Relaxed surfaces of LaRhPO (P4/nmm)

Miller indices refer to the conventional cell with roughly a = 4.1 Å, c = 8.5 Å. A slab's termination, or an adsorbate's site, needn't be the most stable one. Unless it was free, the lattice is the bulk crystal's, which may come from another functional.

A (102) slab (6 La, 6 O, 6 P and 6 Rh atoms), relaxed in r2SCAN:
24
Lattice="4.0452 0 0 0 11.765 0 0 0 22.9823" pbc="T T F"
O 1.011 3.833 7.828
Rh 1.011 9.662 8.232
La 1.011 1.56 8.532
P 1.011 7.432 8.545
La 3.034 4.699 8.578
P 3.034 10.581 8.585
O 3.034 2.454 9.265
Rh 3.034 8.191 9.398
O 1.011 1.054 10.762
Rh 1.011 6.879 10.823
P 1.011 4.621 11.334
La 1.011 10.492 11.294
P 3.034 7.782 11.649
La 3.034 1.911 11.688
Rh 3.034 5.524 12.159
O 3.034 11.348 12.22
Rh 1.011 4.212 13.584
O 1.011 9.949 13.717
P 1.011 1.822 14.397
P 3.034 4.971 14.438
La 1.011 7.704 14.404
La 3.034 10.843 14.451
Rh 3.034 2.741 14.751
O 3.034 8.57 15.154

A (102) slab with H added as an adsorbate (1 H, 12 La, 12 O, 12 P and 12 Rh atoms), relaxed in r2SCAN with the first 24 atoms held:
49
Lattice="8.0904 0 0 0 11.765 0 0 0 22.9823" pbc="T T F"
O 1.011 3.833 6.578
O 5.057 3.833 6.578
Rh 1.011 9.662 6.982
Rh 5.057 9.662 6.982
La 1.011 1.56 7.282
La 5.057 1.56 7.282
La 3.034 4.699 7.328
La 7.079 4.699 7.328
P 1.011 7.432 7.295
P 5.057 7.432 7.295
P 3.034 10.581 7.336
P 7.079 10.581 7.336
O 3.034 2.454 8.015
O 7.079 2.454 8.015
Rh 3.034 8.191 8.148
Rh 7.079 8.191 8.148
O 1.011 1.054 9.512
O 5.057 1.054 9.512
Rh 1.011 6.878 9.573
Rh 5.057 6.878 9.573
La 1.011 10.492 10.044
La 5.057 10.492 10.044
P 1.011 4.621 10.084
P 5.057 4.621 10.084
La 3.058 1.919 10.43
La 7.055 1.919 10.43
P 3.037 7.773 10.394
P 7.076 7.773 10.394
Rh 3.05 5.516 10.901
Rh 7.063 5.516 10.901
O 3.012 11.36 10.989
O 7.101 11.36 10.989
Rh 1.011 4.247 12.297
Rh 5.057 4.16 12.339
O 1.011 9.904 12.451
O 5.057 9.906 12.454
P 5.057 1.812 12.992
La 1.011 7.646 13.146
La 5.057 7.662 13.143
P 3.022 4.896 13.18
P 7.091 4.896 13.18
La 3.022 10.789 13.219
La 7.091 10.789 13.219
Rh 2.976 2.659 13.435
Rh 7.137 2.659 13.435
O 3.032 8.509 13.901
O 7.081 8.509 13.901
P 1.011 1.548 13.992
H 1.011 1.518 15.431

A (102) slab with H added as an adsorbate (1 H, 12 La, 12 O, 12 P and 12 Rh atoms), relaxed in r2SCAN with the first 24 atoms held:
49
Lattice="8.0904 0 0 0 11.765 0 0 0 22.9823" pbc="T T F"
O 1.011 3.833 6.578
O 5.057 3.833 6.578
Rh 1.011 9.662 6.982
Rh 5.057 9.662 6.982
La 1.011 1.56 7.282
La 5.057 1.56 7.282
La 3.034 4.699 7.328
La 7.079 4.699 7.328
P 1.011 7.432 7.295
P 5.057 7.432 7.295
P 3.034 10.581 7.336
P 7.079 10.581 7.336
O 3.034 2.454 8.015
O 7.079 2.454 8.015
Rh 3.034 8.191 8.148
Rh 7.079 8.191 8.148
O 1.011 1.054 9.512
O 5.057 1.054 9.512
Rh 1.011 6.878 9.573
Rh 5.057 6.878 9.573
La 1.011 10.492 10.044
La 5.057 10.492 10.044
P 1.011 4.621 10.084
P 5.057 4.621 10.084
La 3.034 1.926 10.404
La 7.079 1.93 10.41
P 3.034 7.786 10.397
P 7.079 7.789 10.401
Rh 3.034 5.535 10.935
Rh 7.079 5.521 10.923
O 3.034 11.372 10.976
O 7.079 11.374 10.98
Rh 1.035 4.196 12.354
Rh 5.032 4.196 12.354
O 1.015 9.981 12.473
O 5.053 9.981 12.473
P 1.003 1.886 13.072
P 5.065 1.886 13.072
La 1.018 7.725 13.137
La 5.05 7.725 13.137
P 3.034 5.011 13.227
P 7.079 5.001 13.185
La 3.034 10.882 13.209
La 7.079 10.853 13.202
Rh 7.079 2.766 13.505
Rh 3.034 2.709 13.656
O 3.034 8.605 13.895
O 7.079 8.585 13.891
H 3.034 1.659 14.881

A (102) slab (12 La, 12 O, 12 P and 12 Rh atoms), relaxed in r2SCAN with the first 24 atoms held:
48
Lattice="8.0904 0 0 0 11.765 0 0 0 22.9823" pbc="T T F"
O 1.011 3.833 6.578
O 5.057 3.833 6.578
Rh 1.011 9.662 6.982
Rh 5.057 9.662 6.982
La 1.011 1.56 7.282
La 5.057 1.56 7.282
La 3.034 4.699 7.328
La 7.079 4.699 7.328
P 1.011 7.432 7.295
P 5.057 7.432 7.295
P 3.034 10.581 7.336
P 7.079 10.581 7.336
O 3.034 2.454 8.015
O 7.079 2.454 8.015
Rh 3.034 8.191 8.148
Rh 7.079 8.191 8.148
O 1.011 1.054 9.512
O 5.057 1.054 9.512
Rh 1.011 6.878 9.573
Rh 5.057 6.878 9.573
La 1.011 10.492 10.044
La 5.057 10.492 10.044
P 1.011 4.621 10.084
P 5.057 4.621 10.084
La 3.034 1.912 10.437
La 7.079 1.912 10.437
P 3.034 7.783 10.399
P 7.079 7.783 10.399
Rh 3.034 5.525 10.912
Rh 7.079 5.525 10.912
O 3.034 11.35 10.969
O 7.079 11.35 10.969
Rh 1.011 4.208 12.334
Rh 5.057 4.208 12.334
O 1.011 9.947 12.466
O 5.057 9.948 12.466
P 1.011 1.819 13.152
P 5.057 1.819 13.155
P 3.034 4.969 13.187
P 7.079 4.969 13.187
La 1.011 7.702 13.152
La 5.057 7.703 13.152
La 3.034 10.843 13.2
La 7.079 10.843 13.2
Rh 3.034 2.739 13.503
Rh 7.079 2.739 13.503
O 3.034 8.57 13.903
O 7.079 8.57 13.903

A (102) slab (6 La, 6 O, 6 P and 6 Rh atoms), relaxed in RPBE:
24
Lattice="4.0917 0 0 0 11.9029 0 0 0 23.0682" pbc="T T F"
O 1.023 1.074 7.832
Rh 1.023 6.974 8.228
P 1.023 4.714 8.543
La 3.069 1.934 8.594
P 3.069 7.899 8.613
La 1.023 10.685 8.561
O 3.069 11.577 9.28
Rh 3.069 5.478 9.409
O 1.023 10.164 10.801
Rh 1.023 4.149 10.852
La 1.023 7.81 11.318
P 1.023 1.867 11.383
P 3.069 5.06 11.685
La 3.069 11.02 11.75
Rh 3.069 2.778 12.216
O 3.069 8.666 12.267
Rh 1.023 1.449 13.66
O 1.023 7.253 13.789
P 3.069 2.214 14.525
La 1.023 4.994 14.475
La 3.069 8.145 14.507
P 1.023 10.931 14.455
Rh 3.069 11.856 14.84
O 3.069 5.853 15.236

A (102) slab with H added as an adsorbate (1 H, 12 La, 12 O, 12 P and 12 Rh atoms), relaxed in RPBE with the first 28 atoms held:
49
Lattice="8.1834 0 0 0 11.9029 0 0 0 23.0682" pbc="T T F"
O 1.023 1.074 6.582
O 5.115 1.074 6.582
Rh 1.023 6.973 6.978
Rh 5.115 6.973 6.978
La 3.069 1.933 7.344
La 7.16 1.933 7.344
P 1.023 4.713 7.293
P 5.115 4.713 7.293
La 1.023 10.684 7.311
La 5.115 10.684 7.311
P 3.069 7.898 7.362
P 7.16 7.898 7.362
O 3.069 11.577 8.029
O 7.16 11.577 8.029
Rh 3.069 5.477 8.158
Rh 7.16 5.477 8.158
Rh 1.023 4.149 9.602
Rh 5.115 4.149 9.602
O 1.023 10.164 9.552
O 5.115 10.164 9.552
P 1.023 1.867 10.133
P 5.115 1.867 10.133
La 1.023 7.81 10.069
La 5.115 7.81 10.069
P 3.069 5.061 10.435
P 7.16 5.061 10.435
La 3.069 11.02 10.499
La 7.16 11.02 10.499
Rh 3.069 2.787 10.993
Rh 7.16 2.769 10.978
O 3.069 8.683 11.034
O 7.16 8.681 11.035
Rh 1.05 1.427 12.43
Rh 5.087 1.427 12.43
O 1.026 7.272 12.548
O 5.112 7.272 12.548
P 1.013 10.995 13.14
P 5.124 10.995 13.14
La 1.03 5 13.207
La 5.108 5 13.207
P 7.16 2.243 13.272
P 3.069 2.252 13.318
La 7.16 8.133 13.269
La 3.069 8.161 13.277
Rh 7.16 11.882 13.596
Rh 3.069 11.815 13.753
O 3.069 5.872 13.982
O 7.16 5.853 13.978
H 3.069 10.708 14.953

A (102) slab with H added as an adsorbate (1 H, 12 La, 12 O, 12 P and 12 Rh atoms), relaxed in RPBE with the first 28 atoms held:
49
Lattice="8.1834 0 0 0 11.9029 0 0 0 23.0682" pbc="T T F"
O 1.023 1.074 6.582
O 5.115 1.074 6.582
Rh 1.023 6.973 6.978
Rh 5.115 6.973 6.978
La 3.069 1.933 7.344
La 7.16 1.933 7.344
P 1.023 4.713 7.293
P 5.115 4.713 7.293
La 1.023 10.684 7.311
La 5.115 10.684 7.311
P 3.069 7.898 7.362
P 7.16 7.898 7.362
O 3.069 11.577 8.029
O 7.16 11.577 8.029
Rh 3.069 5.477 8.158
Rh 7.16 5.477 8.158
Rh 1.023 4.149 9.602
Rh 5.115 4.149 9.602
O 1.023 10.164 9.552
O 5.115 10.164 9.552
P 1.023 1.867 10.133
P 5.115 1.867 10.133
La 1.023 7.81 10.069
La 5.115 7.81 10.069
P 3.069 5.061 10.435
P 7.16 5.061 10.435
La 3.069 11.02 10.499
La 7.16 11.02 10.499
Rh 3.087 2.773 10.959
Rh 7.143 2.773 10.96
O 3.04 8.679 11.041
O 7.189 8.679 11.041
Rh 5.115 1.388 12.415
Rh 1.024 1.49 12.372
O 1.022 7.206 12.521
O 5.113 7.215 12.531
P 5.116 10.927 13.066
La 1.022 4.936 13.215
La 5.113 4.956 13.214
P 3.059 2.135 13.267
P 7.172 2.135 13.268
La 3.052 8.088 13.283
La 7.176 8.087 13.283
Rh 3.01 11.771 13.534
Rh 7.221 11.771 13.534
O 3.065 5.791 13.986
O 7.163 5.791 13.986
P 1.025 10.64 14.113
H 1.026 10.616 15.561

A (102) slab (12 La, 12 O, 12 P and 12 Rh atoms), relaxed in RPBE with the first 28 atoms held:
48
Lattice="8.1834 0 0 0 11.9029 0 0 0 23.0682" pbc="T T F"
O 1.023 1.074 6.582
O 5.115 1.074 6.582
Rh 1.023 6.973 6.978
Rh 5.115 6.973 6.978
La 3.069 1.933 7.344
La 7.16 1.933 7.344
P 1.023 4.713 7.293
P 5.115 4.713 7.293
La 1.023 10.684 7.311
La 5.115 10.684 7.311
P 3.069 7.898 7.362
P 7.16 7.898 7.362
O 3.069 11.577 8.029
O 7.16 11.577 8.029
Rh 3.069 5.477 8.158
Rh 7.16 5.477 8.158
Rh 1.023 4.149 9.602
Rh 5.115 4.149 9.602
O 1.023 10.164 9.552
O 5.115 10.164 9.552
P 1.023 1.867 10.133
P 5.115 1.867 10.133
La 1.023 7.81 10.069
La 5.115 7.81 10.069
P 3.069 5.061 10.435
P 7.16 5.061 10.435
La 3.069 11.02 10.499
La 7.16 11.02 10.499
Rh 3.068 2.779 10.968
Rh 7.161 2.779 10.968
O 3.069 8.667 11.017
O 7.16 8.667 11.017
Rh 1.023 1.444 12.409
Rh 5.115 1.445 12.409
O 5.115 7.25 12.535
O 1.023 7.25 12.536
La 1.023 4.993 13.223
La 5.115 4.992 13.223
P 1.023 10.93 13.213
P 5.115 10.926 13.219
P 3.069 2.211 13.274
P 7.16 2.211 13.274
La 3.069 8.143 13.257
La 7.16 8.143 13.257
Rh 3.069 11.855 13.591
Rh 7.16 11.855 13.591
O 3.069 5.852 13.987
O 7.16 5.852 13.987

A (102) slab with OH added as an adsorbate (1 H, 12 La, 13 O, 12 P and 12 Rh atoms), relaxed in RPBE with the first 28 atoms held:
50
Lattice="8.1834 0 0 0 11.9029 0 0 0 23.0682" pbc="T T F"
O 1.023 1.074 6.582
O 5.115 1.074 6.582
Rh 1.023 6.973 6.978
Rh 5.115 6.973 6.978
La 3.069 1.933 7.344
La 7.16 1.933 7.344
P 1.023 4.713 7.293
P 5.115 4.713 7.293
La 1.023 10.684 7.311
La 5.115 10.684 7.311
P 3.069 7.898 7.362
P 7.16 7.898 7.362
O 3.069 11.577 8.029
O 7.16 11.577 8.029
Rh 3.069 5.477 8.158
Rh 7.16 5.477 8.158
Rh 1.023 4.149 9.602
Rh 5.115 4.149 9.602
O 1.023 10.164 9.552
O 5.115 10.164 9.552
P 1.023 1.867 10.133
P 5.115 1.867 10.133
La 1.023 7.81 10.069
La 5.115 7.81 10.069
P 3.069 5.061 10.435
P 7.16 5.061 10.435
La 3.069 11.02 10.499
La 7.16 11.02 10.499
Rh 3.069 2.786 10.954
Rh 7.16 2.786 10.954
O 3.061 8.684 11.005
O 7.169 8.684 11.005
Rh 1.022 1.494 12.407
Rh 5.114 1.49 12.407
O 1.023 7.113 12.383
O 5.115 7.249 12.57
P 5.113 11.006 13.112
P 1.022 11.055 13.116
La 5.115 5.05 13.236
P 3.075 2.257 13.273
P 7.153 2.257 13.273
La 1.024 4.969 13.305
La 2.956 8.109 13.343
La 7.273 8.109 13.343
Rh 3.071 0.018 13.594
Rh 7.156 0.018 13.594
O 3.059 5.802 13.994
O 7.171 5.802 13.994
O 1.023 8.438 14.871
H 1.022 9.175 15.502

A (102) slab with OH added as an adsorbate (1 H, 12 La, 13 O, 12 P and 12 Rh atoms), relaxed in RPBE with the first 28 atoms held:
50
Lattice="8.1834 0 0 0 11.9029 0 0 0 23.0682" pbc="T T F"
O 1.023 1.074 6.582
O 5.115 1.074 6.582
Rh 1.023 6.973 6.978
Rh 5.115 6.973 6.978
La 3.069 1.933 7.344
La 7.16 1.933 7.344
P 1.023 4.713 7.293
P 5.115 4.713 7.293
La 1.023 10.684 7.311
La 5.115 10.684 7.311
P 3.069 7.898 7.362
P 7.16 7.898 7.362
O 3.069 11.577 8.029
O 7.16 11.577 8.029
Rh 3.069 5.477 8.158
Rh 7.16 5.477 8.158
Rh 1.023 4.149 9.602
Rh 5.115 4.149 9.602
O 1.023 10.164 9.552
O 5.115 10.164 9.552
P 1.023 1.867 10.133
P 5.115 1.867 10.133
La 1.023 7.81 10.069
La 5.115 7.81 10.069
P 3.069 5.061 10.435
P 7.16 5.061 10.435
La 3.069 11.02 10.499
La 7.16 11.02 10.499
Rh 3.069 2.779 10.953
Rh 7.16 2.785 10.955
O 3.069 8.683 10.951
O 7.16 8.677 11.017
Rh 1.02 1.474 12.403
Rh 5.118 1.474 12.403
O 0.983 7.214 12.528
O 5.154 7.214 12.528
P 1.015 11.015 13.119
P 5.122 11.015 13.119
P 3.069 2.237 13.265
P 7.16 2.244 13.271
La 1.014 4.988 13.26
La 5.124 4.988 13.26
La 7.16 8.099 13.291
La 3.069 8.113 13.408
Rh 3.069 0.01 13.594
Rh 7.16 0.004 13.605
O 3.069 5.7 13.921
O 7.16 5.84 14.029
O 3.069 8.671 15.533
H 3.069 9.324 16.246

A (102) slab with S added as an adsorbate (12 La, 12 O, 12 P, 12 Rh and 1 S atoms), relaxed in r2SCAN with the first 24 atoms held:
49
Lattice="8.0904 0 0 0 11.765 0 0 0 22.9823" pbc="T T F"
O 1.011 3.833 6.578
O 5.057 3.833 6.578
Rh 1.011 9.662 6.982
Rh 5.057 9.662 6.982
La 1.011 1.56 7.282
La 5.057 1.56 7.282
La 3.034 4.699 7.328
La 7.079 4.699 7.328
P 1.011 7.432 7.295
P 5.057 7.432 7.295
P 3.034 10.581 7.336
P 7.079 10.581 7.336
O 3.034 2.454 8.015
O 7.079 2.454 8.015
Rh 3.034 8.191 8.148
Rh 7.079 8.191 8.148
O 1.011 1.054 9.512
O 5.057 1.054 9.512
Rh 1.011 6.878 9.573
Rh 5.057 6.878 9.573
La 1.011 10.492 10.044
La 5.057 10.492 10.044
P 1.011 4.621 10.084
P 5.057 4.621 10.084
La 3.03 1.907 10.425
La 7.082 1.903 10.438
P 3.033 7.78 10.393
P 7.081 7.785 10.392
Rh 3.027 5.521 10.911
Rh 7.077 5.535 10.913
O 7.085 11.356 10.945
O 3.043 11.363 10.982
Rh 0.972 4.205 12.329
Rh 5.057 4.244 12.345
O 5.058 9.918 12.442
O 1.058 9.942 12.472
P 1.038 1.87 13.052
P 5.028 1.807 13.202
P 3.017 5.004 13.183
P 7.063 4.978 13.202
La 1.038 7.705 13.158
La 5.068 7.688 13.165
La 3.073 10.831 13.227
La 7.08 10.812 13.217
Rh 3.037 2.778 13.432
Rh 7.131 2.746 13.625
O 7.095 8.532 13.885
O 3.058 8.563 13.918
S 6.004 1.095 15.02

A (102) slab with S added as an adsorbate (12 La, 12 O, 12 P, 12 Rh and 1 S atoms), relaxed in r2SCAN with the first 24 atoms held:
49
Lattice="8.0904 0 0 0 11.765 0 0 0 22.9823" pbc="T T F"
O 1.011 3.833 6.578
O 5.057 3.833 6.578
Rh 1.011 9.662 6.982
Rh 5.057 9.662 6.982
La 1.011 1.56 7.282
La 5.057 1.56 7.282
La 3.034 4.699 7.328
La 7.079 4.699 7.328
P 1.011 7.432 7.295
P 5.057 7.432 7.295
P 3.034 10.581 7.336
P 7.079 10.581 7.336
O 3.034 2.454 8.015
O 7.079 2.454 8.015
Rh 3.034 8.191 8.148
Rh 7.079 8.191 8.148
O 1.011 1.054 9.512
O 5.057 1.054 9.512
Rh 1.011 6.878 9.573
Rh 5.057 6.878 9.573
La 1.011 10.492 10.044
La 5.057 10.492 10.044
P 1.011 4.621 10.084
P 5.057 4.621 10.084
La 3.053 1.886 10.434
La 7.06 1.886 10.434
P 3.036 7.765 10.389
P 7.077 7.765 10.389
Rh 3.047 5.517 10.899
Rh 7.066 5.517 10.899
O 3.022 11.346 10.965
O 7.091 11.346 10.965
Rh 5.057 4.199 12.343
Rh 1.011 4.297 12.312
O 1.011 9.871 12.406
O 5.057 9.904 12.478
P 5.057 1.862 12.887
P 3.033 4.959 13.197
P 7.08 4.959 13.197
La 1.011 7.656 13.194
La 5.057 7.688 13.17
La 2.992 10.779 13.267
La 7.121 10.779 13.267
Rh 2.973 2.706 13.402
Rh 7.14 2.706 13.402
P 1.011 1.644 13.749
O 3.027 8.501 13.905
O 7.086 8.501 13.905
S 1.011 0.166 15.261
